Relaxed structures: amorphous Al70Si14Hf9Y7 oxide

A learned potential made each cell by melting and quenching, and DFT then relaxed it at 0 K.

A cell of the glass, with its volume free (Al27Hf3O61Si5Y3), relaxed in r2SCAN+rVV10:
99
Lattice="10.4343 0 0 0 10.4343 0 0 0 10.4343" pbc="T T T"
O 1.408 4.721 0.01
O 1.94 9.085 0.319
O 7.421 10.181 0.307
O 9.676 1.136 0.671
O 1.813 1.651 0.716
Al 0.315 8.459 0.699
O 0.153 6.66 0.849
O 3.544 3.613 0.862
Al 3.547 5.366 0.878
O 6.004 2.951 1.3
Si 6.496 4.488 1.254
O 7.401 7.521 1.254
Al 3.533 9.715 1.288
Si 0.478 1.793 1.597
O 5.268 5.585 1.646
Al 0.82 5.155 1.719
Al 8.398 0.281 1.761
O 4.673 0.802 1.752
Al 4.405 2.503 1.909
O 0.039 3.408 1.9
O 4.703 8.468 1.921
O 9.629 9.236 1.866
Al 5.853 7.232 2.132
O 7.742 4.664 2.236
O 2.541 5.402 2.345
Al 8.341 8.28 2.554
O 8.369 1.76 2.8
Al 8.859 3.463 2.789
O 0.612 1.097 3.006
O 7.348 9.67 2.954
O 3.066 10.031 3.099
O 0.152 5.521 3.317
O 1.614 7.938 3.391
O 4.237 3.15 3.525
Y 5.301 9.977 3.741
Al 3.151 4.576 3.76
O 6.373 7.115 3.874
O 9.07 7.681 3.994
Al 0.286 7.111 4.051
Si 2.418 9.06 4.215
O 9.328 3.656 4.491
Y 9.716 1.206 4.646
Al 5.374 2.948 4.935
Al 0.3 4.701 4.95
O 4.185 5.34 4.908
O 5.959 1.315 4.98
O 1.972 4.1 4.996
Al 5.842 5.848 5.048
O 6.606 4.235 5.112
O 3.761 8.592 5.106
O 1.373 9.745 5.247
O 8.478 10.037 5.443
O 0.602 6.392 5.605
Hf 7.833 8.111 5.555
O 6.101 9.26 6.045
Al 8.21 4.095 6.084
O 8.303 6.111 6.149
O 0.684 1.632 6.274
O 8.239 2.315 6.34
O 4.295 2.993 6.345
Al 3.131 4.366 6.432
O 5.962 6.83 6.543
Hf 7.209 0.679 6.606
Al 4.703 8.191 6.596
Al 1.564 0.194 6.714
O 10.068 4.367 6.721
O 9.442 8.186 6.875
Al 10.065 6.452 7.071
O 3.507 5.786 7.332
Al 0.511 2.973 7.351
O 3.104 0.428 7.485
Al 4.253 1.739 7.595
O 2.101 3.602 7.719
O 7.426 4.487 7.801
O 5.765 0.933 7.918
Al 7.412 6.351 7.879
O 3.422 8.189 7.996
O 8.756 0.24 8.181
Al 9.796 9.248 8.206
O 1.051 9.723 8.164
O 1.167 6.559 8.43
Si 2.84 6.662 8.474
O 9.13 6.302 8.573
O 6.964 7.813 8.763
O 0.311 2.222 8.911
Al 2.713 9.603 9.01
O 4.068 2.422 9.176
Si 7.907 3.999 9.301
Al 9.233 1.452 9.408
O 7.72 2.387 9.455
Hf 2.243 3 9.742
Al 10.414 5.734 9.696
O 9.522 8.639 9.821
O 9.364 4.277 9.897
O 3.456 6.39 9.94
O 4.066 10.084 10.017
Y 5.767 1.095 10.13
O 6.793 4.852 10.146
Al 7.727 8.498 10.159

A cell of the glass, with its volume free (Al26Hf4O62Si6Y2), relaxed in r2SCAN+rVV10:
100
Lattice="10.4283 0 0 0 10.4283 0 0 0 10.4283" pbc="T T T"
O 6.076 0.152 0.344
Al 4.497 1.063 0.324
Al 0.434 3.628 0.334
Al 5.322 4.32 0.445
O 0.716 1.887 0.566
O 8.789 5.573 0.619
Si 10.244 6.38 0.628
Al 8.06 10.396 0.572
Al 3.336 8.273 0.709
O 9.869 10.241 0.87
O 7.67 8.736 0.98
O 1.837 9.232 1.149
O 0.918 5.276 1.238
Al 5.906 8.874 1.183
O 9.93 7.617 1.584
Al 9.855 1.561 1.747
O 3.845 4.077 1.654
O 9.593 3.367 1.811
O 6.508 4.642 1.785
O 3.237 6.884 1.799
O 8.109 1.153 1.923
O 4.02 1.457 1.923
O 4.308 9.34 1.995
Al 2.487 5.252 2.185
Al 8.331 4.568 2.252
Al 7.984 7.697 2.442
Hf 0.357 9.167 2.57
Si 3.507 2.774 2.735
O 6.179 7.788 2.659
O 1.937 3.324 2.887
O 0.361 0.806 3.102
O 8.609 6.131 3.252
Al 4.285 0.189 3.426
Al 7.356 1.626 3.38
Al 5.99 4.379 3.459
Hf 4.283 7.38 3.514
O 8.753 8.875 3.569
O 7.464 3.392 3.665
O 4.626 3.312 3.85
O 2.715 5.774 3.849
O 5.892 0.855 3.855
Al 1.385 1.981 3.949
O 3.029 1.428 3.989
O 0.714 7.92 4.02
O 5.426 5.838 4.14
Al 9.802 6.81 4.53
O 3.926 9.202 4.522
O 8.43 1.029 4.714
Al 8.503 9.353 5.237
O 0.169 5.507 5.321
O 0.542 2.151 5.442
Al 4.176 3.265 5.57
Hf 2.024 5.745 5.748
O 3.869 7.019 5.666
Si 9.653 1.343 5.78
O 6.903 6.845 5.942
O 2.599 3.824 5.962
Al 5.388 6.044 5.97
O 9.128 7.77 6.019
O 6.957 9.7 6.034
O 9.98 10.157 6.041
O 5.569 4.214 6.136
Y 6.553 1.569 6.246
Al 3.434 8.746 6.224
O 4.433 1.735 6.33
O 1.672 7.806 6.735
O 2.43 10.204 6.684
O 8.833 1.968 6.999
Al 0.89 9.428 6.977
Si 7.996 7.082 7.072
O 4.786 8.634 7.492
Si 6.292 9.268 7.49
Y 2.656 1.813 7.618
O 5.199 6.023 7.777
O 8.479 5.835 7.923
O 6.704 2.811 8.035
Al 5.683 4.266 8.022
O 2.276 5.734 7.967
O 6.17 0.315 8.14
O 7.415 8.257 8.109
O 3.982 3.605 8.259
O 0.575 1.261 8.403
Al 1.448 7.349 8.546
Al 9.445 2.063 8.644
O 0.644 9.071 8.679
Si 2.965 4.654 8.995
Al 4.502 7.096 8.992
Al 6.58 1.607 9.315
O 9.517 3.635 9.447
Al 8.288 4.957 9.405
O 2.882 7.818 9.44
O 8.278 1.144 9.642
O 6.552 4.757 9.596
O 0.226 6.618 9.556
O 3.121 0.679 9.701
O 1.843 3.748 9.663
O 4.033 5.445 9.977
Hf 1.158 0.09 10.053
O 5.399 2.534 10.335
O 5.067 7.977 10.395

A cell of the glass, with its volume free (Al27Hf3O61Si5Y3), relaxed in r2SCAN+rVV10:
99
Lattice="10.5182 0 0 0 10.5182 0 0 0 10.5182" pbc="T T T"
O 0.557 1.837 0.027
Y 4.532 1.035 0.248
O 2.783 10.357 0.274
O 6.606 5.322 0.586
Al 5.824 3.786 0.651
O 10.315 7.415 0.687
Al 0.106 3.374 0.805
Al 1.159 0.265 0.961
O 4.177 3.139 0.98
O 4.103 5.843 1.078
Al 2.777 8.747 1.051
O 6.252 10.308 1.195
Al 3.005 4.388 1.334
O 9.442 2.699 1.887
O 1.292 9.19 1.867
O 1.265 4.041 1.991
O 4.227 8.39 2.029
O 6.54 2.89 2.1
Al 6.693 6.208 2.084
O 7.239 7.894 2.161
Al 5.842 9.054 2.34
Al 0.348 7.771 2.422
O 1.6 1.083 2.524
Al 3.815 6.626 2.632
Al 8.116 3.445 2.71
O 2.014 6.945 2.702
O 4.322 0.998 2.761
O 7.832 5.173 2.851
O 3.233 4.879 3.208
Al 5.582 2.097 3.346
Al 1.334 5.395 3.287
O 9.692 8.879 3.327
O 10.255 6.241 3.354
O 5.396 6.471 3.449
Si 2.88 0.853 3.573
Y 0.317 2.553 3.817
Al 8.023 8.365 3.772
O 6.362 9.176 4.073
O 8.928 3.556 4.268
Al 8.858 5.43 4.289
O 2.637 2.215 4.442
O 2.907 9.998 4.408
O 6.776 1.424 4.467
O 5.053 3.238 4.626
Al 3.316 3.849 4.699
O 1.251 4.345 4.683
O 7.796 6.933 4.793
Al 10.198 9.683 4.849
O 10.477 0.839 5.181
Hf 5.781 7.136 5.417
O 8.605 9.278 5.524
O 3.565 7.473 5.809
O 0.817 8.78 5.804
Hf 6.847 10.355 5.825
Al 6.031 2.382 5.904
O 9.418 5.386 5.945
Al 2.553 9.214 5.959
O 3.442 4.791 6.19
O 5 0.928 6.284
Al 0.437 4.622 6.33
O 1.254 6.268 6.271
O 0.567 2.897 6.616
Si 2.825 6.217 6.644
O 2.068 0.647 6.657
Si 0.584 1.306 6.682
Y 9.789 7.343 6.714
O 6.056 8.711 6.752
O 6.004 6.002 6.885
O 7.508 1.236 6.994
Al 3.647 0.737 7.391
O 6.179 3.246 7.412
O 3.554 9.457 7.512
O 10.284 0.664 7.881
O 0.032 5.17 8.138
Al 5.042 8.809 8.231
O 2.768 6.384 8.257
Al 7.388 2.158 8.516
Al 4.885 3.262 8.579
Al 6.258 5.925 8.643
O 3.779 1.928 8.656
O 8.007 5.676 8.712
O 8.874 3.094 8.795
O 10.374 7.864 8.77
Si 9.211 4.651 8.98
O 4.868 4.868 9.19
O 5.218 7.332 9.181
O 5.638 10.147 9.194
Al 9.841 1.038 9.494
O 8.089 0.884 9.658
Hf 1.024 6.268 9.699
O 6.111 2.618 9.818
Al 3.806 6.248 9.823
O 8.129 8.646 9.986
Si 9.717 8.519 10.125
Al 7.112 10.04 10.181
O 2.259 4.861 10.283
O 9.99 4.784 10.446
O 2.534 7.513 10.376
O 10.318 10.027 10.43

A cell of the glass, with its volume free (Al27Hf4O63Si5Y3), relaxed in r2SCAN+rVV10:
102
Lattice="10.8178 0 0 0 10.8178 0 0 0 10.8178" pbc="T T T"
Al 1.143 6.009 0.324
Al 8.679 9.721 0.36
O 1.904 10.284 0.515
O 7.746 5.179 0.556
Al 3.859 4.324 0.747
O 8.836 0.662 0.807
Al 5.232 8.922 0.814
Al 9.132 4.168 0.866
O 10.679 4.98 0.915
O 0.764 7.678 0.895
O 4.699 5.807 1.169
O 3.663 8.369 1.566
O 8.714 8.73 1.737
O 9.817 2.876 1.954
O 3.36 3.245 1.996
O 6.068 9.592 2.123
Al 2.598 9.734 2.059
Si 9.461 1.313 2.214
O 2.033 6.043 2.187
Al 3.728 6.729 2.278
O 10.719 0.36 2.457
Y 1.05 3.862 2.631
O 3.643 0.136 2.708
Al 0.894 7.275 2.932
O 1.329 9.018 3.066
O 9.904 6.956 3.242
Si 8.794 8.178 3.214
O 8.499 1.238 3.463
Hf 3.827 2.04 3.48
Al 5.366 10.225 3.549
O 5.651 1.221 3.604
O 1.692 1.964 3.626
Al 0.126 10.108 3.781
O 7.77 4.6 3.943
O 4.299 6.806 3.876
O 10.648 4.764 4.226
O 7.61 7.745 4.217
O 9.453 9.314 4.295
Al 9.092 5.611 4.406
Al 7.16 1.131 4.474
O 4.913 3.551 4.614
O 2.319 4.273 4.689
O 1.575 6.982 4.679
O 4.293 9.455 4.775
O 6.827 10.285 4.886
Al 6.589 4.024 5.033
Si 1.506 1.404 5.129
O 0.85 10.76 5.176
Al 1.083 5.38 5.28
Hf 3.529 7.594 5.443
Al 7.935 9.047 5.44
O 3.163 1.163 5.464
O 7.119 2.354 5.735
Al 3.711 4.22 5.697
O 9.02 6.167 6.049
Al 3.65 10.361 6.131
O 0.73 2.302 6.177
O 6.399 5.065 6.457
O 3.73 5.792 6.498
O 2.448 9.134 6.533
O 5.107 7.857 6.914
O 0.955 5.532 7.028
O 3.516 3.302 7.198
O 8.08 9.321 7.184
Al 8.047 5.545 7.34
Al 5.339 6.155 7.431
Al 7.419 2.337 7.456
O 10.717 7.985 7.529
Al 0.99 9.348 7.501
O 4.581 0.035 7.55
O 8.34 3.782 7.701
Al 0.65 1.602 7.772
Al 3.966 1.732 7.786
O 10.68 10.761 7.766
O 2.273 0.947 8.095
Si 0.08 6.486 8.054
O 5.831 2.397 8.278
O 8.422 1.197 8.401
Al 9.062 10.209 8.424
Y 2.594 4.851 8.543
O 6.946 6.467 8.464
O 9.6 5.635 8.593
Y 6.162 8.922 8.565
O 0.391 3.042 8.716
Al 9.683 3.83 8.85
O 4.558 5.77 8.985
O 1.788 9.185 9.101
O 1.081 6.421 9.363
O 3.945 1.756 9.71
O 7.708 10.067 9.746
Hf 3.033 10.665 9.695
Si 5.448 2.377 9.894
O 10.037 9.514 10.048
Al 8.139 1.46 10.191
O 4.691 9.792 10.166
O 8.924 3.079 10.265
Hf 6.188 5.869 10.417
O 5.218 3.823 10.552
Al 0.796 8.997 10.579
O 6.508 1.577 10.724
O 2.401 4.737 10.725
O 6.174 7.817 10.662

A cell of the glass, with its volume free (Al27Hf3O63Si6Y3), relaxed in r2SCAN+rVV10:
102
Lattice="10.4088 0 0 0 10.4088 0 0 0 10.4088" pbc="T T T"
Si 5.426 8.573 0.093
Hf 0.954 3.726 0.241
O 6.52 9.834 0.198
Al 4.822 3.333 0.51
O 2.116 5.752 0.641
O 9.983 7.39 0.615
O 7.416 3.974 0.669
O 2.613 0.38 0.812
O 8.387 1.234 0.792
Al 10.209 0.831 0.853
O 3.03 3.008 0.927
O 4.424 8.432 1.327
O 8.37 9.073 1.333
O 5.133 4.97 1.471
Si 2.422 1.698 1.691
O 0.818 2.065 1.812
Al 7.36 0.126 1.871
Si 9.842 8.365 1.928
O 0.255 9.814 1.954
O 0.406 4.852 2.106
O 5.577 2.681 2.168
Si 1.624 6.023 2.166
Al 6.705 4.108 2.34
O 5.679 0.07 2.461
O 7.941 5.801 2.534
O 1.087 7.482 2.631
Si 4.614 5.63 2.848
Al 5.176 8.781 2.914
O 3.078 1.341 3.12
O 2.993 5.728 3.062
O 5.496 6.98 3.123
Al 4.874 1.446 3.192
Al 9.344 4.816 3.19
O 8.197 0.586 3.422
O 8.106 3.504 3.376
O 9.116 8.009 3.437
Y 1.895 9.451 3.575
Al 7.362 7.121 3.651
O 5.427 4.66 3.93
O 6.809 8.806 3.942
O 3.994 9.142 4.137
Al 8.396 2.07 4.347
Al 8.694 9.534 4.414
O 10.381 5.178 4.567
O 10.392 10.151 4.671
O 10.041 2.471 4.801
O 5.213 1.419 4.871
O 7.231 6.402 5.283
O 1.61 7.969 5.384
Al 5.924 5.254 5.53
Al 0.496 1.123 5.639
Al 0.642 6.497 5.601
Y 5.488 9.676 5.709
Al 0.445 3.813 5.765
O 2.183 0.136 5.891
O 7.561 1.701 5.885
O 8.054 9.501 6.116
Al 5.754 2.265 6.325
O 1.557 2.473 6.272
O 6.556 3.893 6.42
O 9.681 7.117 6.383
O 4.558 5.834 6.464
O 1.482 5.213 6.558
Si 1.966 9.019 6.59
O 4.066 2.904 6.784
Al 2.934 1.548 6.923
O 3.488 8.687 6.998
Al 8.26 0.642 7.104
O 9.676 4.148 7.068
Hf 7.95 7.44 7.114
O 9.973 0.98 7.176
O 5.995 8.099 7.187
O 5.296 0.825 7.386
Al 4.483 7.32 7.441
Al 7.973 4.044 7.536
O 0.858 9.209 7.757
Hf 3.558 4.546 7.873
O 7.701 5.683 8.143
Al 0.384 5.054 8.166
O 2.388 0.769 8.483
O 7.875 2.63 8.509
O 7.531 0.066 8.578
Al 0.533 0.657 8.589
O 3.646 6.527 8.731
O 0.819 6.685 8.701
O 1.824 4.127 8.858
O 8.738 8.071 8.927
Al 5.825 0.465 9.059
O 4.633 4.062 9.332
Al 0.165 8.25 9.288
O 4.563 9.495 9.363
Al 2.272 6.837 9.701
Al 2.897 9.959 9.745
O 0.337 1.935 9.845
O 9.892 4.691 9.763
O 10.04 10.011 9.809
Al 8.225 9.497 9.911
O 1.938 8.521 9.985
O 5.781 1.888 10.121
O 6.284 7.308 10.112
Al 7.499 2.471 10.182
Y 8.107 6.054 10.336

A cell of the glass, with its volume free (Al26Hf4O60Si5Y2), relaxed in r2SCAN+rVV10:
97
Lattice="10.2513 0 0 0 10.2513 0 0 0 10.2513" pbc="T T T"
O 0.386 9.638 0.011
O 5.313 7.209 0.149
O 6.982 9.47 0.179
O 0.468 2.016 0.313
O 9.004 4.98 0.259
O 8.25 2.669 0.637
O 3.723 5.635 0.783
Al 5.531 5.256 0.95
O 2.602 10.241 1.101
Al 3.07 4.056 1.239
O 1.259 4.84 1.169
Si 4.115 0.492 1.251
Hf 9.98 3.481 1.438
Al 8.375 6.119 1.498
O 2.157 7.673 1.5
O 4.87 9.348 1.736
O 4.86 3.822 1.848
Al 6.722 9.758 1.938
Al 1.06 6.355 2.043
O 8.583 0.055 2.12
O 6.69 6.072 2.108
O 9.704 7.224 2.096
O 6.467 1.2 2.303
Al 3.562 8.293 2.458
O 4.056 1.404 2.589
O 2.395 3.354 2.75
Al 5.467 2.577 2.923
O 9.027 4.907 2.878
Al 8.059 1.614 3.099
O 9.694 2.404 3.178
O 7.158 8.542 3.226
O 7.096 3.265 3.373
Hf 9.376 8.868 3.4
O 4.546 7.267 3.502
O 1.742 5.795 3.621
Al 6.29 6.943 3.69
O 3.093 9.265 3.905
O 0.196 0.202 4.064
Si 2.27 4.272 4.051
Si 8.024 4.387 4.072
O 0.817 8.092 4.249
Al 3.936 0.794 4.285
Al 0.607 1.896 4.582
O 7.236 5.71 4.625
O 4.934 2.278 4.73
O 5.259 9.911 4.692
O 7.658 1 4.752
Al 1.592 9.658 4.778
O 2.307 1.137 4.931
O 1.068 3.628 4.925
O 3.534 4.584 4.983
Al 6.954 9.516 5.004
Al 1.414 6.723 5.127
Al 4.35 8.296 5.12
O 8.621 8.749 5.263
O 8.486 3.656 5.48
O 6.052 7.679 5.482
Al 4.461 3.486 5.933
O 2.885 7.305 5.899
O 0.311 5.877 6.115
O 0.158 1.925 6.385
Hf 7.07 2.079 6.535
O 6.048 3.882 6.577
O 1.406 9.409 6.587
Hf 10.145 4.079 6.714
O 4.119 9.186 6.806
O 7.15 10.022 6.82
Y 6.911 6.047 6.86
Al 8.699 9.014 7.023
Al 2.676 8.385 7.308
Al 0.82 0.65 7.384
O 3.504 3.115 7.401
Al 5.57 9.751 7.543
O 5.298 1.266 7.619
O 8.546 7.41 7.663
O 8.633 4.889 8.05
O 9.555 10.198 7.984
O 1.192 4.109 8.211
O 7.959 2.363 8.28
O 3.506 5.599 8.336
O 6.084 8.211 8.3
Si 2.762 4.175 8.455
O 2.185 0.946 8.576
Al 3.891 1.81 8.677
Al 9.187 6.362 9.028
O 2.787 8.116 9.072
Al 7.835 3.813 9.485
O 0.475 6.884 9.545
O 6.336 4.677 9.743
Al 3.766 6.712 9.657
O 3.148 3.277 9.81
Si 6.599 8.001 9.816
Y 8.774 0.717 10.011
O 4.625 1.072 10.115
Al 1.52 0.715 10.236
O 7.92 7.117 10.174
Al 1.326 8.192 10.183
